Relaxed structures from a DFT study of an O vacancy in a stack of amorphous ZrO2 between TiN(001) electrodes with 5.2 more O per nm²

They can include metastable forms and reference structures, such as a clean host or a free molecule. Learned potentials proposed many of the starting structures, and made any amorphous part.

A periodic cell (N65O117Ti65Zr52), relaxed in r2SCAN:
299
Lattice="10.79 0 0 0 10.79 0 -0.3467 -0.4592 28.3002" pbc="T T T"
Ti 5.046 5.847 0.016
Ti 2.527 7.532 0.005
Ti 6.691 8.276 0.021
N 10.403 0.415 0.078
N 7.931 2.064 0.088
N 1.297 2.944 0.122
N 5.453 3.743 0.139
N 9.613 4.547 0.11
N 2.935 5.452 0.095
N 7.115 6.23 0.126
N 0.466 7.156 0.058
N 8.771 8.712 0.12
N 6.265 10.376 0.1
N 3.772 1.261 0.207
N 4.594 7.889 0.228
N 2.145 9.532 0.238
Ti 4.192 9.941 0.154
N 8.351 0.006 2.14
Ti 10.431 0.4 2.129
N 10.012 2.475 2.109
N 3.36 3.344 2.139
N 7.506 4.145 2.146
Ti 9.584 4.572 2.13
Ti 0.451 7.124 2.131
N 2.543 7.494 2.145
N 1.704 0.852 2.172
Ti 3.754 1.291 2.224
N 5.855 1.666 2.153
Ti 7.949 2.073 2.183
Ti 1.271 2.884 2.184
Ti 5.454 3.751 2.208
N 0.874 5.007 2.158
Ti 2.947 5.412 2.208
N 5.027 5.816 2.168
Ti 7.105 6.214 2.215
N 9.183 6.658 2.165
Ti 4.623 7.873 2.246
N 6.699 8.313 2.174
Ti 8.805 8.759 2.161
N 0.044 9.175 2.186
Ti 2.084 9.596 2.245
N 4.204 9.979 2.222
Ti 6.298 10.385 2.228
N 9.481 4.384 4.095
N 0.583 7.256 4.109
Ti 8.351 0.004 4.312
N 10.426 0.428 4.292
N 3.775 1.261 4.34
Ti 5.855 1.665 4.294
N 7.924 2.069 4.287
Ti 10.009 2.476 4.275
N 1.288 2.939 4.322
Ti 3.363 3.34 4.319
N 5.443 3.744 4.314
Ti 7.518 4.148 4.308
Ti 0.873 4.99 4.279
N 2.931 5.408 4.326
Ti 5.04 5.828 4.306
N 7.132 6.241 4.341
Ti 9.166 6.683 4.253
Ti 2.539 7.494 4.318
N 4.619 7.904 4.347
Ti 6.695 8.316 4.288
N 8.768 8.711 4.318
Ti 0.045 9.165 4.348
Ti 4.211 9.983 4.298
N 6.282 10.388 4.324
Ti 1.703 0.848 4.364
N 2.133 9.578 4.351
O 10.39 5.833 5.411
Ti 10.424 0.447 6.437
Ti 7.925 2.073 6.386
N 10.014 2.508 6.439
Ti 5.433 3.743 6.413
Ti 2.177 9.571 6.448
Ti 6.227 10.389 6.438
N 8.337 0.024 6.452
N 1.721 0.843 6.503
Ti 3.813 1.231 6.46
N 5.86 1.682 6.456
Ti 1.312 2.911 6.458
N 3.383 3.323 6.49
N 7.536 4.166 6.469
Ti 9.588 4.527 6.532
Ti 2.954 5.423 6.465
N 5.033 5.821 6.47
Ti 7.126 6.261 6.503
N 2.518 7.484 6.497
Ti 4.646 7.923 6.469
N 6.677 8.323 6.477
Ti 8.704 8.719 6.49
N 0.048 9.136 6.494
N 4.204 9.97 6.462
Ti 0.432 7.096 6.556
N 1.056 4.868 6.721
N 9.004 6.785 6.817
N 10.396 0.453 8.459
N 3.822 1.259 8.517
N 7.936 2.084 8.495
N 5.433 3.749 8.493
N 9.598 4.493 8.469
N 4.623 7.886 8.464
N 8.75 8.832 8.519
N 6.251 10.432 8.468
N 1.288 2.884 8.647
N 2.993 5.431 8.562
N 7.066 6.177 8.572
N 0.453 7.09 8.555
Ti 8.321 0.062 8.686
Ti 1.725 0.848 8.699
Ti 3.406 3.344 8.75
Ti 7.535 4.077 8.681
Ti 2.589 7.493 8.726
Ti -0.001 9.188 8.669
N 2.185 9.583 8.663
Ti 5.822 1.722 8.799
Ti 0.883 5.024 8.762
Ti 5.021 5.79 8.784
Ti 10.007 2.483 8.866
Ti 8.998 6.764 9.014
Ti 6.679 8.339 9.075
Ti 4.389 9.945 9.124
O 8.124 0.106 10.505
O 1.516 0.838 10.529
O 7.624 3.891 10.527
O 7.784 7.666 10.469
O 5.611 9.005 10.465
O 0.023 9.281 10.494
O 5.9 1.922 10.612
O 3.305 3.248 10.601
O 0.97 4.862 10.617
O 5.141 5.869 10.601
O 9.311 5.898 10.648
O 2.685 7.679 10.568
O 10.012 2.517 10.689
O 3.863 10.531 10.874
Zr 2.024 9.625 11.179
Zr 1.342 2.878 11.331
Zr 7.283 5.692 11.544
Zr 7.891 1.99 11.658
Zr 9.124 9.467 11.883
Zr 3.883 6.697 12.133
Zr 10.586 5.735 12.238
Zr 4.625 2.772 12.273
Zr 5.41 9.925 12.355
O 10.113 7.727 12.459
O 7.282 9.081 12.536
O 9.24 0.574 12.561
O 6.196 4.071 12.626
O 2.571 1.971 12.725
O 3.729 8.673 12.729
O 6.147 1.028 12.88
O 3.665 4.701 12.929
O 1.777 6.704 12.872
O 6.024 6.727 12.863
O 1.062 9.953 12.89
O 0.84 4.057 13.008
O 8.679 5.277 13.046
O 8.345 2.61 13.554
O 4.003 0.021 13.953
O 9.228 9.308 14.15
Zr 2.032 0.645 14.206
Zr 0.385 8.267 14.164
O 4.691 2.801 14.297
Zr 2.072 5.239 14.347
O 3.945 6.642 14.283
Zr 5.351 5.011 14.439
Zr 7.369 8.032 14.43
O 5.783 9.194 14.435
O 0.083 6.146 14.479
Zr 9.101 0.873 14.572
O 0.252 1.479 14.649
Zr 8.367 4.218 14.939
O 7.088 6.071 15.039
Zr 3.821 8.725 14.968
Zr 5.396 1.063 15.134
O 1.937 9.451 15.16
O 7.328 0.769 15.73
O 6.622 3.775 15.801
O 2.415 1.517 15.994
O 9.246 2.609 16.011
O 1.037 4.207 16.02
O 2.115 6.684 15.953
O -0.191 8.117 16.067
O 4.276 4.92 16.259
O 9.73 0.034 16.456
O 9.15 5.392 16.485
O 7.345 8.226 16.542
O 4.509 10.296 16.468
Zr 0.526 2.341 16.631
O 4.59 7.732 16.587
Zr 0.233 6.149 16.701
O 4.822 1.994 16.831
Zr 3.388 6.353 17.548
Zr 8.382 1.046 17.633
Zr 5.465 3.701 17.647
Zr 0.043 9.447 17.606
Zr 8.031 6.59 17.74
O 1.087 0.442 17.806
Zr 5.668 9.044 17.79
Zr 3.273 0.985 17.905
O 9.95 7.426 18.241
O 9.948 2.244 18.44
O 1.42 5.927 18.411
O 6.929 -0.144 18.469
O 1.88 2.654 18.499
O 7.205 2.655 18.457
O 1.79 8.743 18.491
O 6.573 5.417 18.559
O 4.011 4.809 18.735
O 4.443 10.288 19.021
O 9.631 10.354 19.035
O 4.42 7.62 19.052
O 7.132 7.966 19.113
O 4.433 2.246 19.2
O 9.215 5.278 19.19
Zr 0.406 1.218 19.711
O 2.351 0.41 19.942
Zr 2.912 3.672 20.016
Zr 8.175 3.732 19.969
Zr 0.046 6.523 19.966
Zr 3.028 9.055 20.023
Zr 5.931 0.913 20.165
Zr 5.889 6.686 20.426
Zr 8.201 9.37 20.495
O 8.002 0.706 20.753
O 10 8.217 20.752
O 6.442 2.749 20.981
O 1.643 7.652 21.009
O 6.211 9.758 20.987
O 1.293 2.576 21.104
O 1.73 5.102 21.089
O 9.52 2.879 21.225
O 7.221 5.107 21.23
O 4.543 5.322 21.353
O 0.206 0.241 21.594
O 10.018 5.582 21.637
O 7.28 7.584 21.611
O 4.364 7.833 21.599
O 3.686 2.947 21.7
O 4.667 0.656 21.821
Zr 2.642 1.106 21.994
O 2.73 9.782 21.986
Zr 2.873 6.353 22.334
Zr 0.492 8.947 22.325
Zr 5.568 3.793 22.431
Zr 0.292 4.04 22.403
O 8.897 9.745 22.446
Zr 9.043 1.139 22.495
Zr 5.012 9.564 22.655
Zr 8.26 6.212 22.751
O 7.731 2.391 23.491
O 9.99 7.639 23.544
O 1.916 7.757 23.574
O 10.4 2.502 23.675
O 6.706 5.106 23.735
O 2.126 1.819 23.837
O 1.472 5.149 23.784
O 9.539 4.948 24.035
O 3.983 5.69 23.976
O 6.616 9.935 23.965
O 1.052 10.099 24.012
O 4.884 2.873 24.065
O 7.525 7.403 24.295
O 3.951 -0.214 24.362
O 9.432 0.286 24.416
O 4.651 8.226 24.389
Zr 8.603 9.183 24.476
Zr 8.627 3.329 24.931
Zr 5.707 6.529 24.918
Zr 0.464 1.059 24.96
Zr 2.459 9.034 25.049
Zr 3.801 1.749 25.159
Zr -0.232 6.433 25.256
Zr 2.734 5.154 25.567
Zr 5.649 9.802 25.776
O 9.968 8.269 26.008
O 2.006 7.09 26.197
O 2.015 1.132 26.314
O 9.819 2.171 26.281
O 7.22 3.633 26.333
O 0.698 4.767 26.303
O 7.757 10.074 26.318
O 5.328 1.003 26.404
O 3.167 3.344 26.354
O 4.626 5.603 26.431
O 8.964 5.901 26.379
O 6.177 7.878 26.483
O 0.848 9.931 26.509
O 3.763 9.406 26.608
Ti -0.227 8.802 27.752
Ti 1.448 0.325 27.952
Ti 9.679 2.058 28.145
Ti 7.152 3.672 28.099
Ti 0.542 4.536 28.139
Ti 8.815 6.201 28.138
Ti 7.973 10.313 28.113
Ti 5.5 1.231 28.28
Ti 2.985 2.894 28.263

A periodic cell (N65O117Ti65Zr52), relaxed in r2SCAN:
299
Lattice="10.79 0 0 0 10.79 0 -0.3467 -0.4592 28.3002" pbc="T T T"
Ti 5.031 5.853 0.001
Ti 2.503 7.523 0.035
Ti 6.679 8.28 0.008
N 10.399 0.404 0.083
N 7.931 2.071 0.097
N 1.301 2.929 0.117
N 5.462 3.74 0.137
N 9.621 4.543 0.11
N 2.935 5.45 0.102
N 7.099 6.233 0.113
N 0.446 7.147 0.084
N 8.775 8.715 0.115
N 6.259 10.375 0.1
N 3.77 1.26 0.21
N 4.584 7.888 0.218
N 2.132 9.523 0.248
Ti 4.187 9.93 0.155
N 8.353 0.009 2.14
Ti 10.427 0.388 2.149
N 10.022 2.467 2.11
N 3.362 3.335 2.138
Ti 9.605 4.56 2.132
N 0.886 5.002 2.121
N 1.7 0.835 2.176
Ti 3.756 1.27 2.228
N 5.855 1.667 2.156
Ti 7.963 2.071 2.184
Ti 1.288 2.877 2.194
Ti 5.45 3.748 2.209
N 7.524 4.151 2.19
Ti 2.922 5.395 2.204
N 5.008 5.815 2.151
Ti 7.117 6.218 2.172
N 9.182 6.652 2.164
Ti 0.452 7.1 2.167
N 2.513 7.484 2.169
Ti 4.581 7.882 2.245
N 6.684 8.327 2.156
Ti 8.795 8.762 2.163
N 0.043 9.148 2.217
N 4.19 9.974 2.223
Ti 6.301 10.409 2.224
Ti 2.055 9.579 2.252
N 9.769 4.433 4.096
N 6.92 6.359 4.122
Ti 9.198 6.684 4.242
Ti 8.349 -0.003 4.311
N 10.428 0.42 4.302
N 3.777 1.261 4.341
Ti 5.861 1.664 4.299
N 7.931 2.097 4.306
Ti 10.017 2.474 4.277
N 1.304 2.904 4.308
Ti 3.362 3.334 4.314
N 5.459 3.749 4.321
Ti 7.527 4.154 4.322
Ti 0.887 4.99 4.302
N 2.943 5.405 4.317
Ti 5.004 5.828 4.293
N 0.433 7.064 4.334
Ti 2.504 7.48 4.331
N 4.595 7.905 4.341
Ti 6.692 8.331 4.267
N 8.763 8.705 4.317
Ti 4.196 9.976 4.3
N 6.269 10.387 4.323
Ti 1.707 0.831 4.367
Ti 0.033 9.143 4.375
N 2.116 9.552 4.364
O 8.391 5.449 5.417
Ti 10.427 0.442 6.439
Ti 7.922 2.059 6.436
N 10.004 2.507 6.44
Ti 1.299 2.906 6.412
Ti 5.419 3.727 6.439
Ti 2.94 5.423 6.43
Ti 6.23 10.371 6.448
N 8.339 0.015 6.459
N 1.713 0.841 6.499
Ti 3.792 1.224 6.457
N 5.845 1.653 6.466
N 3.355 3.331 6.486
Ti 9.638 4.538 6.533
N 0.861 4.998 6.487
N 5.043 5.817 6.468
Ti 0.4 7.078 6.521
N 2.535 7.492 6.5
Ti 4.636 7.92 6.46
N 6.7 8.294 6.472
Ti 8.735 8.722 6.496
N 0.062 9.162 6.505
Ti 2.177 9.573 6.462
N 4.202 9.967 6.466
Ti 7.099 6.272 6.55
N 7.394 3.968 6.66
N 9.273 6.839 6.843
N 10.402 0.457 8.465
N 3.805 1.262 8.512
N 7.942 2.051 8.532
N 5.39 3.741 8.525
N 9.613 4.497 8.47
N 2.952 5.424 8.519
N 7.084 6.184 8.538
N 4.63 7.875 8.459
N 8.761 8.824 8.527
N 6.25 10.412 8.474
N 1.276 2.913 8.613
N 0.485 7.085 8.603
Ti 8.322 0.05 8.707
Ti 1.729 0.857 8.688
Ti 3.389 3.345 8.739
Ti 7.52 4.057 8.678
Ti 2.553 7.484 8.717
Ti 0.014 9.189 8.672
N 2.18 9.582 8.654
Ti 5.794 1.706 8.812
Ti 0.881 5.024 8.778
Ti 4.999 5.791 8.777
Ti 10.012 2.483 8.868
Ti 9.075 6.757 9.016
Ti 6.708 8.309 9.083
Ti 4.406 9.899 9.122
O 8.113 0.091 10.522
O 1.533 0.848 10.52
O 7.8 7.637 10.47
O 5.62 8.973 10.469
O 0.03 9.296 10.501
O 5.882 1.916 10.624
O 3.29 3.259 10.597
O 7.63 3.876 10.557
O 0.97 4.875 10.598
O 5.148 5.874 10.589
O 2.702 7.686 10.562
O 10.036 2.519 10.688
O 9.327 5.88 10.66
O 3.878 10.517 10.864
Zr 2.034 9.629 11.175
Zr 1.344 2.874 11.333
Zr 7.301 5.678 11.553
Zr 7.878 1.99 11.666
Zr 9.139 9.476 11.892
Zr 3.896 6.705 12.129
Zr 10.593 5.743 12.25
Zr 4.619 2.782 12.272
Zr 5.424 9.924 12.348
O 10.129 7.733 12.461
O 7.294 9.07 12.534
O 9.254 0.584 12.561
O 6.2 4.068 12.639
O 2.572 1.97 12.722
O 3.744 8.675 12.731
O 6.168 1.025 12.886
O 3.673 4.707 12.924
O 1.79 6.708 12.868
O 6.033 6.715 12.873
O 1.076 9.958 12.89
O 0.854 4.066 12.999
O 8.685 5.295 13.068
O 8.354 2.617 13.557
O 4.012 0.024 13.948
O 9.24 9.316 14.149
Zr 2.041 0.647 14.209
Zr 0.398 8.275 14.165
O 4.687 2.798 14.294
Zr 2.087 5.249 14.348
O 3.949 6.645 14.282
Zr 5.359 5.017 14.44
Zr 7.378 8.032 14.43
O 5.794 9.195 14.429
O 0.098 6.153 14.479
Zr 9.109 0.877 14.573
O 0.26 1.481 14.652
Zr 8.368 4.215 14.947
Zr 3.833 8.729 14.966
Zr 5.404 1.067 15.131
O 7.088 6.078 15.071
O 1.949 9.455 15.161
O 7.335 0.774 15.731
O 6.62 3.77 15.799
O 2.421 1.521 15.997
O 9.253 2.611 16.013
O 1.046 4.212 16.018
O 2.122 6.693 15.953
O -0.185 8.122 16.065
O 4.272 4.919 16.253
O 9.732 0.036 16.457
O 9.162 5.388 16.484
O 7.354 8.243 16.54
O 4.519 10.296 16.463
Zr 0.532 2.348 16.632
O 4.601 7.732 16.585
Zr 0.239 6.155 16.7
O 4.827 1.992 16.832
Zr 3.393 6.357 17.546
Zr 8.384 1.049 17.634
Zr 5.463 3.702 17.646
Zr 0.042 9.45 17.606
Zr 8.025 6.593 17.721
O 1.087 0.446 17.806
Zr 5.672 9.05 17.789
Zr 3.274 0.99 17.906
O 9.947 7.428 18.234
O 9.948 2.25 18.443
O 1.421 5.933 18.411
O 6.933 -0.141 18.473
O 1.88 2.658 18.499
O 7.204 2.658 18.459
O 6.567 5.423 18.543
O 1.789 8.749 18.488
O 4.008 4.811 18.73
O 4.418 7.625 19.05
O 4.443 10.293 19.017
O 9.632 10.36 19.036
O 7.132 7.965 19.108
O 4.433 2.253 19.201
O 9.21 5.282 19.186
Zr 0.405 1.219 19.71
O 2.351 0.414 19.942
Zr 2.909 3.679 20.017
Zr 8.176 3.735 19.969
Zr 0.038 6.526 19.962
Zr 3.026 9.059 20.021
Zr 5.931 0.918 20.166
Zr 5.887 6.69 20.421
Zr 8.197 9.372 20.494
O 9.996 8.22 20.749
O 8 0.707 20.757
O 6.443 2.751 20.985
O 1.639 7.657 21.005
O 6.206 9.76 20.984
O 1.289 2.579 21.103
O 1.724 5.104 21.09
O 9.516 2.882 21.23
O 7.216 5.112 21.22
O 4.534 5.323 21.341
O 0.207 0.242 21.595
O 10.011 5.584 21.633
O 7.275 7.589 21.609
O 4.361 7.833 21.596
O 3.681 2.95 21.7
O 4.665 0.66 21.82
Zr 2.639 1.108 21.993
O 2.733 9.785 21.986
Zr 2.868 6.358 22.33
Zr 0.488 8.947 22.324
Zr 5.558 3.799 22.426
Zr 0.285 4.042 22.401
O 8.895 9.745 22.446
Zr 9.045 1.137 22.497
Zr 8.253 6.214 22.748
Zr 5.006 9.568 22.653
O 7.738 2.386 23.502
O 9.985 7.639 23.54
O 1.911 7.757 23.571
O 10.405 2.501 23.679
O 6.688 5.117 23.719
O 2.128 1.819 23.839
O 1.457 5.155 23.787
O 9.53 4.945 24.031
O 3.971 5.689 23.97
O 6.612 9.934 23.964
O 1.056 10.097 24.013
O 4.886 2.876 24.062
O 7.522 7.402 24.295
O 3.954 -0.21 24.363
O 9.437 0.282 24.416
O 4.64 8.228 24.384
Zr 8.598 9.184 24.477
Zr 8.646 3.318 24.935
Zr 5.698 6.534 24.909
Zr 0.47 1.054 24.965
Zr 2.454 9.028 25.053
Zr 3.802 1.752 25.157
Zr -0.232 6.431 25.249
Zr 2.72 5.158 25.565
Zr 5.643 9.81 25.774
O 9.968 8.27 26.003
O 1.984 7.09 26.195
O 2.023 1.131 26.317
O 9.828 2.161 26.287
O 7.226 3.637 26.329
O 0.695 4.766 26.305
O 7.754 10.078 26.319
O 5.327 1.007 26.406
O 3.167 3.349 26.354
O 4.615 5.609 26.423
O 8.97 5.903 26.382
O 6.172 7.884 26.474
O 0.845 9.937 26.511
O 3.757 9.408 26.607
Ti -0.238 8.803 27.748
Ti 1.446 0.325 27.957
Ti 7.154 3.665 28.088
Ti 0.536 4.521 28.144
Ti 8.839 6.212 28.141
Ti 7.976 10.309 28.116
Ti 9.693 2.049 28.155
Ti 5.497 1.232 28.285
Ti 2.985 2.879 28.254

A periodic cell (N65O117Ti65Zr52), relaxed in r2SCAN:
299
Lattice="10.79 0 0 0 10.79 0 -0.3467 -0.4592 28.3002" pbc="T T T"
Ti 5.047 5.895 0.009
N 0.457 7.206 0.04
Ti 2.492 7.571 0.006
N 10.396 0.471 0.068
N 7.933 2.119 0.083
N 1.291 2.986 0.107
N 5.455 3.797 0.122
N 9.612 4.602 0.112
N 2.934 5.508 0.075
N 7.103 6.28 0.097
N 8.767 8.775 0.101
Ti 4.187 9.995 0.134
N 6.256 10.431 0.07
N 3.773 1.316 0.187
N 4.593 7.947 0.202
N 2.131 9.583 0.223
N 8.352 0.063 2.123
N 5.858 1.726 2.133
N 10.008 2.548 2.111
N 3.358 3.396 2.116
N 7.526 4.209 2.135
Ti 9.588 4.609 2.145
N 0.873 5.056 2.106
N 5.022 5.871 2.138
N 9.182 6.71 2.1
Ti 0.458 7.158 2.143
N 2.523 7.539 2.136
N 6.694 8.369 2.134
Ti 8.818 8.813 2.107
Ti 10.42 0.463 2.154
N 1.695 0.9 2.152
Ti 3.741 1.328 2.206
Ti 7.96 2.151 2.165
Ti 1.262 2.953 2.181
Ti 5.473 3.798 2.188
Ti 2.941 5.462 2.186
Ti 7.109 6.277 2.182
Ti 4.577 7.934 2.206
N 0.037 9.208 2.187
Ti 2.059 9.629 2.222
N 4.191 10.031 2.197
Ti 6.309 10.458 2.189
Ti 5.012 5.88 4.242
Ti 9.218 6.722 4.168
Ti 6.713 8.391 4.233
Ti 8.329 0.05 4.293
N 10.416 0.481 4.276
Ti 1.711 0.896 4.335
N 3.777 1.314 4.307
Ti 5.848 1.737 4.263
N 7.931 2.141 4.281
Ti 10.009 2.551 4.264
N 1.288 2.97 4.281
Ti 3.36 3.386 4.282
N 5.44 3.812 4.293
Ti 7.527 4.223 4.274
N 9.593 4.63 4.271
Ti 0.867 5.05 4.274
N 2.941 5.463 4.283
N 7.114 6.293 4.287
N 0.467 7.129 4.272
Ti 2.507 7.544 4.271
N 4.602 7.951 4.301
N 8.76 8.776 4.306
Ti 0.008 9.19 4.348
N 2.111 9.617 4.334
Ti 4.211 10.031 4.266
N 6.267 10.457 4.28
O 9.314 6.667 6.151
N 6.594 8.44 6.226
Ti 7.018 6.31 6.338
N 8.324 0.063 6.396
Ti 10.386 0.518 6.367
Ti 3.8 1.298 6.41
N 5.849 1.737 6.417
Ti 7.909 2.175 6.402
N 9.998 2.573 6.416
Ti 1.279 2.98 6.357
N 3.358 3.39 6.433
Ti 5.467 3.813 6.409
Ti 9.573 4.551 6.409
N 0.863 5.042 6.417
Ti 2.972 5.474 6.385
N 5.05 5.887 6.439
Ti 0.516 7.123 6.398
N 2.517 7.539 6.443
Ti 2.175 9.618 6.435
N 4.197 10.028 6.42
Ti 6.246 10.433 6.411
N 1.716 0.899 6.45
N 7.508 4.271 6.463
Ti 4.608 7.972 6.473
N 0.019 9.183 6.453
Ti 8.63 8.636 6.623
N 7.798 7.172 7.885
N 10.428 0.561 8.432
N 7.931 2.146 8.44
N 9.555 4.645 8.447
N 2.868 5.457 8.409
N 4.54 7.857 8.438
N 3.808 1.33 8.46
N 1.292 2.968 8.547
N 5.407 3.768 8.454
N 0.373 7.088 8.499
N 8.876 9.167 8.453
N 6.272 10.467 8.465
Ti 1.758 0.915 8.629
Ti 0.012 9.332 8.605
N 2.167 9.611 8.589
Ti 8.339 0.225 8.702
Ti 3.333 3.38 8.708
Ti 0.906 5.022 8.734
Ti 2.493 7.503 8.707
Ti 5.735 1.756 8.78
Ti 10.056 2.569 8.836
Ti 7.485 4.146 8.879
Ti 4.986 5.804 8.908
Ti 9.26 6.564 9.134
Ti 4.516 9.801 9.137
Ti 7.098 8.391 9.241
N 6.858 5.827 9.543
O 8.109 0.121 10.516
O 1.58 0.86 10.469
O 4.363 5.612 10.503
O 2.533 7.721 10.545
O 8.279 7.964 10.492
O 5.685 8.873 10.454
O 0.038 9.319 10.463
O 5.812 1.922 10.593
O 10.18 2.531 10.623
O 3.27 3.191 10.569
O 7.778 3.646 10.645
O 0.984 4.889 10.585
O 9.307 5.834 10.801
O 3.936 10.454 10.822
Zr 2.023 9.679 11.143
Zr 1.364 2.863 11.325
Zr 7.321 5.46 11.666
Zr 7.767 1.866 11.777
Zr 9.22 9.422 11.902
Zr 3.736 6.641 12.118
Zr 4.562 2.667 12.269
Zr -0.141 5.661 12.321
Zr 5.446 9.759 12.338
O 5.774 6.531 12.445
O 9.26 0.57 12.569
O 6.199 3.947 12.597
O 10.126 7.663 12.561
O 7.358 8.987 12.599
O 2.598 1.862 12.71
O 3.72 8.639 12.715
O 6.122 0.899 12.824
O 1.068 9.907 12.889
O 0.949 4.005 13.029
O 3.646 4.584 13.025
O 1.764 6.665 12.993
O 8.881 4.925 13.057
O 8.188 2.468 13.7
O 4.022 -0.059 13.977
Zr 2.057 0.575 14.226
Zr 0.476 8.186 14.206
O 9.318 9.346 14.208
O 4.789 2.696 14.297
O 3.993 6.61 14.293
Zr 5.347 4.991 14.371
Zr 2.121 5.143 14.456
O 7.173 6.137 14.546
O 5.83 9.124 14.452
Zr 9.154 0.832 14.593
O 0.081 6.045 14.552
Zr 7.554 8.126 14.561
O 0.295 1.468 14.654
Zr 8.429 4.175 14.949
Zr 3.873 8.666 14.966
Zr 5.435 0.958 15.133
O 1.976 9.403 15.175
O 7.371 0.665 15.767
O 6.631 3.984 15.838
O 2.452 1.474 16.009
O 9.284 2.602 16.036
O 2.098 6.683 15.961
O 1.041 4.164 16.085
O -0.19 8.078 16.087
O 4.186 4.859 16.195
O 9.806 0.043 16.493
O 9.057 5.477 16.471
O 4.539 10.238 16.492
O 4.62 7.674 16.604
O 7.371 8.127 16.615
Zr 0.545 2.265 16.663
Zr 0.214 6.1 16.723
O 4.905 1.946 16.825
Zr 3.381 6.327 17.547
Zr 5.482 3.688 17.616
Zr 0.084 9.412 17.628
Zr 8.403 0.993 17.666
O 1.134 0.407 17.838
Zr 5.674 8.993 17.824
Zr 3.312 0.964 17.913
Zr 8.098 6.55 17.92
O 10.004 7.411 18.292
O 7.227 2.618 18.439
O 1.443 5.899 18.416
O 6.957 -0.203 18.491
O 9.976 2.198 18.455
O 1.909 2.623 18.512
O 1.83 8.713 18.5
O 4.04 4.787 18.709
O 6.618 5.341 18.652
O 4.468 10.266 19.037
O 9.652 10.308 19.044
O 4.436 7.591 19.069
O 4.455 2.228 19.19
O 9.28 5.236 19.201
O 7.135 7.942 19.171
Zr 0.439 1.2 19.738
O 2.383 0.389 19.97
Zr 2.943 3.655 20.016
Zr 8.165 3.702 19.974
Zr 0.111 6.501 20.008
Zr 3.054 9.039 20.046
Zr 5.951 0.896 20.162
Zr 5.888 6.663 20.477
Zr 8.216 9.36 20.518
O 8.022 0.704 20.738
O 10.001 8.181 20.786
O 6.459 2.745 20.959
O 1.66 7.655 21.021
O 6.229 9.752 21.001
O 1.323 2.565 21.115
O 1.75 5.099 21.065
O 9.537 2.868 21.216
O 7.265 5.09 21.264
O 4.563 5.293 21.367
O 0.212 0.222 21.598
O 4.378 7.816 21.611
O 3.717 2.935 21.696
O 10.055 5.574 21.659
O 7.272 7.574 21.65
O 4.709 0.666 21.826
Zr 2.684 1.099 22.013
O 2.785 9.776 22.01
Zr 2.883 6.334 22.347
Zr 0.484 8.934 22.346
Zr 5.616 3.774 22.45
Zr 0.321 4.023 22.415
Zr 9.046 1.149 22.494
O 8.901 9.749 22.455
Zr 5.023 9.567 22.662
Zr 8.291 6.217 22.773
O 7.716 2.418 23.461
O 1.919 7.746 23.567
O 9.996 7.651 23.565
O 10.391 2.505 23.668
O 2.118 1.833 23.832
O 1.53 5.112 23.755
O 6.726 5.113 23.755
O 4.004 5.724 23.98
O 6.622 9.954 23.967
O 1.062 10.102 24.011
O 4.885 2.892 24.07
O 9.561 4.957 24.057
O 3.961 -0.171 24.347
O 7.538 7.416 24.303
O 9.43 0.306 24.411
O 4.638 8.259 24.392
Zr 8.596 9.204 24.493
Zr 8.616 3.349 24.921
Zr 5.718 6.555 24.92
Zr 0.465 1.067 24.964
Zr 2.479 9.037 25.027
Zr 3.788 1.779 25.166
Zr -0.259 6.461 25.313
Zr 2.735 5.196 25.571
Zr 5.648 9.855 25.774
O 9.956 8.325 26.013
O 2 7.138 26.19
O 2.008 1.195 26.317
O 9.815 2.209 26.272
O 3.175 3.391 26.346
O 7.223 3.669 26.325
O 0.704 4.809 26.298
O 7.756 10.133 26.31
O 5.333 1.056 26.39
O 4.627 5.649 26.423
O 8.946 5.946 26.389
O 6.182 7.931 26.46
O 0.827 10.005 26.5
O 3.753 9.463 26.59
Ti -0.239 8.87 27.743
Ti 1.431 0.385 27.952
Ti 7.975 -0.408 28.107
Ti 9.687 2.109 28.138
Ti 7.162 3.737 28.092
Ti 0.531 4.578 28.15
Ti 2.98 2.935 28.247
Ti 8.832 6.247 28.177
Ti 5.495 1.292 28.266
Ti 6.341 7.869 28.297
